Relaxed structures from a DFT study of EtSH adsorbed on bare GaAs(110)

They can include metastable forms and reference structures, such as a clean host or a free molecule. Learned potentials proposed many of the starting structures, and made any amorphous part.

A slab (As30C2Ga30H6S), relaxed in r2SCAN+rVV10 with the first 24 atoms held:
69
Lattice="11.9803 0 0 0 11.2952 0 0 0 29" pbc="T T F"
As 1.997 1.584 5
As 5.99 1.583 5.001
As 9.984 1.584 5
As 1.997 7.231 5
As 5.99 7.231 5
As 9.984 7.231 5
Ga 0 0.397 5.671
Ga 3.993 0.396 5.671
Ga 7.987 0.396 5.671
Ga 0 6.044 5.671
Ga 3.993 6.044 5.671
Ga 7.987 6.044 5.671
Ga 1.996 2.787 7.159
Ga 5.99 2.787 7.159
Ga 9.984 2.787 7.159
As 0 4.211 7.239
As 3.993 4.21 7.239
As 7.987 4.21 7.239
Ga 1.997 8.434 7.158
Ga 5.99 8.434 7.159
Ga 9.984 8.434 7.158
As 0 9.858 7.238
As 3.994 9.858 7.238
As 7.987 9.858 7.238
Ga 0.002 0 9.23
Ga 3.992 0 9.23
As 1.997 1.436 9.233
As 5.99 1.431 9.23
As 9.983 1.429 9.228
Ga -0.001 5.643 9.235
Ga 3.995 5.642 9.237
Ga 7.984 5.644 9.239
As 1.996 7.076 9.231
As 5.988 7.077 9.231
As 9.983 7.074 9.227
Ga 7.985 11.29 9.231
As 4 4.216 11.241
As 7.982 4.239 11.233
As 11.975 4.212 11.237
As 7.983 9.836 11.214
As 3.997 9.853 11.215
As 11.971 9.851 11.216
Ga 1.998 2.799 11.3
Ga 6.005 2.796 11.291
Ga 9.961 2.803 11.282
Ga 1.996 8.44 11.296
Ga 5.987 8.412 11.314
Ga 9.978 8.413 11.303
Ga 0.027 0.383 12.781
Ga 3.985 0.388 12.777
Ga 7.967 0.37 12.771
Ga 0.005 6.06 12.794
Ga 4.009 6.058 12.809
Ga 7.99 5.879 13.042
As 9.98 1.545 13.423
As 5.985 1.57 13.446
As 2.001 1.588 13.464
As 2.002 7.241 13.458
As 5.998 7.242 13.463
As 9.992 7.241 13.452
H 8.737 3.383 14.544
S 7.893 4.353 15.016
H 9.957 5.384 15.696
H 8.158 7.084 16.109
C 9.041 5.112 16.222
C 8.381 6.321 16.856
H 9.264 4.337 16.956
H 7.453 6.049 17.36
H 9.058 6.759 17.591

A slab (As30C2Ga30H6S), relaxed in r2SCAN+rVV10 with the first 24 atoms held:
69
Lattice="11.9803 0 0 0 11.2952 0 0 0 29" pbc="T T F"
As 1.997 1.584 5
As 5.99 1.583 5.001
As 9.984 1.584 5
As 1.997 7.231 5
As 5.99 7.231 5
As 9.984 7.231 5
Ga 0 0.397 5.671
Ga 3.993 0.396 5.671
Ga 7.987 0.396 5.671
Ga 0 6.044 5.671
Ga 3.993 6.044 5.671
Ga 7.987 6.044 5.671
Ga 1.996 2.787 7.159
Ga 5.99 2.787 7.159
Ga 9.984 2.787 7.159
As 0 4.211 7.239
As 3.993 4.21 7.239
As 7.987 4.21 7.239
Ga 1.997 8.434 7.158
Ga 5.99 8.434 7.159
Ga 9.984 8.434 7.158
As 0 9.858 7.238
As 3.994 9.858 7.238
As 7.987 9.858 7.238
As 1.994 1.424 9.227
As 5.99 1.424 9.225
As 9.984 1.426 9.231
Ga 3.991 5.646 9.228
Ga -0.001 5.652 9.23
Ga 7.991 5.652 9.227
As 1.998 7.083 9.231
As 5.99 7.079 9.229
As 9.985 7.088 9.234
Ga 0.001 11.286 9.237
Ga 3.991 11.287 9.244
Ga 7.986 11.288 9.237
As 0.006 4.208 11.214
As 3.986 4.179 11.198
As 7.984 4.204 11.206
As 0.007 9.862 11.244
As 3.997 9.891 11.25
As 7.98 9.863 11.246
Ga 1.989 2.758 11.307
Ga 5.99 2.772 11.292
Ga 9.987 2.793 11.292
Ga 2.018 8.449 11.295
Ga 5.97 8.446 11.29
Ga 9.984 8.448 11.303
Ga 0.017 0.413 12.807
Ga 7.992 0.428 12.793
Ga 3.98 5.999 12.758
Ga 8.001 6.024 12.775
Ga 11.963 6.032 12.784
Ga 4.011 0.26 13.041
As 6.004 1.621 13.447
As 1.999 7.2 13.44
As 5.978 7.181 13.423
As 2.004 1.6 13.461
As 9.994 1.6 13.457
As 9.977 7.231 13.464
H 3.891 8.968 14.615
H 6.33 9.807 14.832
S 3.994 10.204 15.16
C 5.736 10.096 15.701
H 5.996 11.12 15.975
H 5.636 8.115 16.547
C 5.907 9.126 16.851
H 6.954 9.115 17.16
H 5.295 9.411 17.707

A slab (As30C2Ga30H6S), relaxed in r2SCAN+rVV10 with the first 24 atoms held:
69
Lattice="11.9803 0 0 0 11.2952 0 0 0 29" pbc="T T F"
As 1.997 1.584 5
As 5.99 1.583 5.001
As 9.984 1.584 5
As 1.997 7.231 5
As 5.99 7.231 5
As 9.984 7.231 5
Ga 0 0.397 5.671
Ga 3.993 0.396 5.671
Ga 7.987 0.396 5.671
Ga 0 6.044 5.671
Ga 3.993 6.044 5.671
Ga 7.987 6.044 5.671
Ga 1.996 2.787 7.159
Ga 5.99 2.787 7.159
Ga 9.984 2.787 7.159
As 0 4.211 7.239
As 3.993 4.21 7.239
As 7.987 4.21 7.239
Ga 1.997 8.434 7.158
Ga 5.99 8.434 7.159
Ga 9.984 8.434 7.158
As 0 9.858 7.238
As 3.994 9.858 7.238
As 7.987 9.858 7.238
Ga 7.987 0.003 9.229
Ga 11.976 0.005 9.226
As 1.996 1.431 9.229
As 5.989 1.435 9.232
As 9.982 1.44 9.234
Ga 0.001 5.641 9.238
Ga 3.995 5.639 9.245
Ga 7.986 5.639 9.237
As 1.997 7.071 9.225
As 5.993 7.072 9.228
As 9.983 7.074 9.231
Ga 3.995 11.293 9.228
As 0.006 4.216 11.246
As 7.979 4.215 11.244
As 4.001 9.828 11.198
As 0.003 9.852 11.206
As 7.98 9.855 11.214
Ga 2.017 2.798 11.289
Ga 5.969 2.801 11.296
Ga 9.983 2.8 11.303
As 3.99 4.243 11.25
Ga 1.997 8.421 11.291
Ga 5.996 8.405 11.309
Ga 9.98 8.441 11.292
Ga 4.009 0.352 12.758
Ga 8.004 0.385 12.784
Ga 11.965 0.377 12.775
Ga 7.968 6.06 12.808
Ga 11.974 6.077 12.793
Ga 3.974 5.905 13.043
As 2.009 1.532 13.423
As 5.989 1.554 13.441
As 1.981 7.27 13.446
As 9.99 1.584 13.465
As 5.981 7.246 13.463
As 9.972 7.248 13.457
H 4.065 3.31 14.618
H 1.648 4.176 14.832
S 3.987 4.548 15.162
C 2.244 4.461 15.701
H 1.994 5.487 15.973
H 2.322 2.479 16.551
C 2.062 3.494 16.853
H 1.014 3.494 17.16
H 2.675 3.774 17.709

A slab (As30C2Ga30H6S), relaxed in r2SCAN+rVV10 with the first 24 atoms held:
69
Lattice="11.9803 0 0 0 11.2952 0 0 0 29" pbc="T T F"
As 1.997 1.584 5
As 5.99 1.583 5.001
As 9.984 1.584 5
As 1.997 7.231 5
As 5.99 7.231 5
As 9.984 7.231 5
Ga 0 0.397 5.671
Ga 3.993 0.396 5.671
Ga 7.987 0.396 5.671
Ga 0 6.044 5.671
Ga 3.993 6.044 5.671
Ga 7.987 6.044 5.671
Ga 1.996 2.787 7.159
Ga 5.99 2.787 7.159
Ga 9.984 2.787 7.159
As 0 4.211 7.239
As 3.993 4.21 7.239
As 7.987 4.21 7.239
Ga 1.997 8.434 7.158
Ga 5.99 8.434 7.159
Ga 9.984 8.434 7.158
As 0 9.858 7.238
As 3.994 9.858 7.238
As 7.987 9.858 7.238
As 1.998 1.423 9.225
As 5.993 1.425 9.227
As 9.984 1.426 9.231
Ga 3.995 5.646 9.228
Ga 7.988 5.651 9.23
Ga 11.977 5.653 9.227
As 1.997 7.08 9.229
As 5.989 7.083 9.232
As 9.982 7.088 9.234
Ga 0.002 11.288 9.237
Ga 3.996 11.287 9.244
Ga 7.987 11.287 9.236
As 0.004 4.204 11.207
As 4.002 4.18 11.199
As 7.981 4.207 11.214
As 0.008 9.863 11.246
As 3.991 9.891 11.249
As 7.98 9.862 11.243
Ga 1.998 2.772 11.292
Ga 5.998 2.758 11.308
Ga 9.982 2.793 11.292
Ga 2.018 8.446 11.289
Ga 5.971 8.449 11.295
Ga 9.984 8.448 11.303
Ga 7.97 0.413 12.807
Ga 11.976 0.429 12.793
Ga 4.01 6 12.759
Ga 8.006 6.032 12.784
Ga 11.967 6.025 12.776
Ga 3.977 0.258 13.042
As 1.983 1.621 13.447
As 2.011 7.181 13.424
As 5.991 7.201 13.441
As 5.983 1.6 13.462
As 9.974 1.6 13.457
As 9.991 7.232 13.465
H 4.07 8.958 14.611
H 1.658 9.829 14.845
S 4.001 10.195 15.158
C 2.262 10.112 15.71
H 2.016 11.139 15.984
H 2.344 8.13 16.558
C 2.088 9.145 16.862
H 1.043 9.147 17.179
H 2.709 9.423 17.714
